Relaxed surfaces of NbPt8 (I4/mmm)

Miller indices refer to the conventional cell with roughly a = 8.4 Å, c = 4.0 Å. A slab's termination, or an adsorbate's site, needn't be the most stable one. Unless it was free, the lattice is the bulk crystal's, which may come from another functional.

A (301) slab (4 Nb and 32 Pt atoms), relaxed in RPBE:
36
Lattice="8.5076 0 0 4.2538 7.3325 0 0 0 21.7704" pbc="T T F"
Pt 8.508 1.631 7.423
Pt 2.851 1.7 7.376
Pt 5.657 1.7 7.376
Pt 5.629 6.534 7.392
Pt 11.386 6.534 7.392
Nb 4.254 4.071 7.548
Pt 7.062 4.095 7.464
Pt 9.954 4.095 7.464
Pt 8.508 6.552 7.463
Nb 8.508 0.015 9.667
Pt 4.254 2.456 9.681
Pt 2.873 4.935 9.681
Pt 5.635 4.935 9.681
Pt 2.798 0.006 9.752
Pt 5.71 0.006 9.752
Pt 7.124 2.421 9.77
Pt 9.891 2.421 9.77
Pt 8.508 4.891 9.806
Pt 1.383 0.822 12
Pt 7.124 0.822 12
Pt 2.798 3.237 12.019
Pt 5.71 3.237 12.019
Pt 4.254 5.685 11.965
Pt 4.254 0.787 12.089
Nb 8.508 3.228 12.103
Pt 7.127 5.641 12.09
Pt 9.888 5.641 12.09
Nb 8.508 6.505 14.222
Pt 8.508 1.612 14.347
Pt 4.254 4.023 14.308
Pt 5.7 6.481 14.307
Pt 11.315 6.481 14.307
Pt 2.851 1.543 14.395
Pt 5.657 1.543 14.395
Pt 7.132 4.042 14.378
Pt 9.883 4.042 14.378

A (301) slab with S added as an adsorbate (4 Nb, 32 Pt and 1 S atoms), relaxed in RPBE with the first 18 atoms held:
37
Lattice="4.2538 7.3325 0 -4.2538 7.3325 0 0 0 21.7704" pbc="T T F"
Pt -2.878 6.534 6.142
Pt 2.878 6.534 6.142
Pt -1.403 9.032 6.126
Pt 1.403 9.032 6.126
Pt 0 1.631 6.173
Pt -1.446 4.095 6.214
Pt 1.446 4.095 6.214
Pt 0 6.552 6.213
Nb 0 11.403 6.298
Nb 0 0.015 8.417
Pt 0 9.788 8.431
Pt -1.381 12.267 8.431
Pt 1.381 12.267 8.431
Pt -1.383 2.421 8.52
Pt 1.383 2.421 8.52
Pt -1.456 7.339 8.502
Pt 1.456 7.339 8.502
Pt 0 4.891 8.556
Pt 2.845 8.153 10.746
Pt 0.008 13.033 10.746
Pt 1.383 5.633 10.796
Pt -2.9 8.148 10.753
Pt -0.019 8.107 10.847
Pt -1.474 10.548 10.805
Pt 1.431 10.582 10.762
Nb -0.018 3.246 10.851
Pt -1.382 5.665 10.851
Pt -0.079 1.65 13.083
Pt -1.432 4.04 13.116
Pt 1.31 4.102 13.144
Pt -2.917 6.449 13.114
Nb -0.022 6.515 13.06
Pt 2.734 6.512 13.059
Pt 1.374 8.925 13.129
Pt -0.067 11.399 13.083
Pt -1.451 9.005 13.179
S -1.527 7.318 14.803

A (301) slab with S added as an adsorbate (4 Nb, 32 Pt and 1 S atoms), relaxed in RPBE with the first 18 atoms held:
37
Lattice="4.2538 7.3325 0 -4.2538 7.3325 0 0 0 21.7704" pbc="T T F"
Pt -2.878 6.534 6.142
Pt 2.878 6.534 6.142
Pt -1.403 9.032 6.126
Pt 1.403 9.032 6.126
Pt 0 1.631 6.173
Pt -1.446 4.095 6.214
Pt 1.446 4.095 6.214
Pt 0 6.552 6.213
Nb 0 11.403 6.298
Nb 0 0.015 8.417
Pt 0 9.788 8.431
Pt -1.381 12.267 8.431
Pt 1.381 12.267 8.431
Pt -1.383 2.421 8.52
Pt 1.383 2.421 8.52
Pt -1.456 7.339 8.502
Pt 1.456 7.339 8.502
Pt 0 4.891 8.556
Pt -0.005 13.03 10.715
Nb -0.018 3.244 10.798
Pt -1.381 5.664 10.834
Pt -2.886 8.172 10.765
Pt 2.874 8.182 10.784
Pt -1.455 10.581 10.765
Pt 1.448 10.577 10.77
Pt 1.373 5.631 10.862
Pt -0.025 8.135 10.857
Nb -0.011 6.506 12.983
Pt -1.389 4.075 13.106
Pt -2.796 6.481 13.063
Pt 2.807 6.506 13.065
Pt 0.039 11.397 13.063
Pt -0.079 1.576 13.16
Pt 1.413 4.135 13.177
Pt -1.317 8.884 13.203
Pt 1.413 8.882 13.165
S -2.843 9.734 14.723

A (301) slab with S added as an adsorbate (4 Nb, 32 Pt and 1 S atoms), relaxed in RPBE with the first 18 atoms held:
37
Lattice="4.2538 7.3325 0 -4.2538 7.3325 0 0 0 21.7704" pbc="T T F"
Pt -2.878 6.534 6.142
Pt 2.878 6.534 6.142
Pt -1.403 9.032 6.126
Pt 1.403 9.032 6.126
Pt 0 1.631 6.173
Pt -1.446 4.095 6.214
Pt 1.446 4.095 6.214
Pt 0 6.552 6.213
Nb 0 11.403 6.298
Nb 0 0.015 8.417
Pt 0 9.788 8.431
Pt -1.381 12.267 8.431
Pt 1.381 12.267 8.431
Pt -1.383 2.421 8.52
Pt 1.383 2.421 8.52
Pt -1.456 7.339 8.502
Pt 1.456 7.339 8.502
Pt 0 4.891 8.556
Pt 0 13.044 10.694
Nb 0 3.261 10.844
Pt -1.388 5.665 10.825
Pt 1.388 5.665 10.825
Pt -2.87 8.168 10.765
Pt 2.87 8.168 10.765
Pt -1.453 10.568 10.795
Pt 1.453 10.568 10.795
Pt 0 8.114 10.851
Nb 0 6.463 13.047
Pt 0 1.676 13.093
Pt -1.372 4.119 13.144
Pt 1.372 4.119 13.144
Pt -2.829 6.525 13.052
Pt 2.829 6.525 13.052
Pt 0 11.467 13.061
Pt -1.454 8.995 13.215
Pt 1.454 8.995 13.215
S 0 8.136 14.822
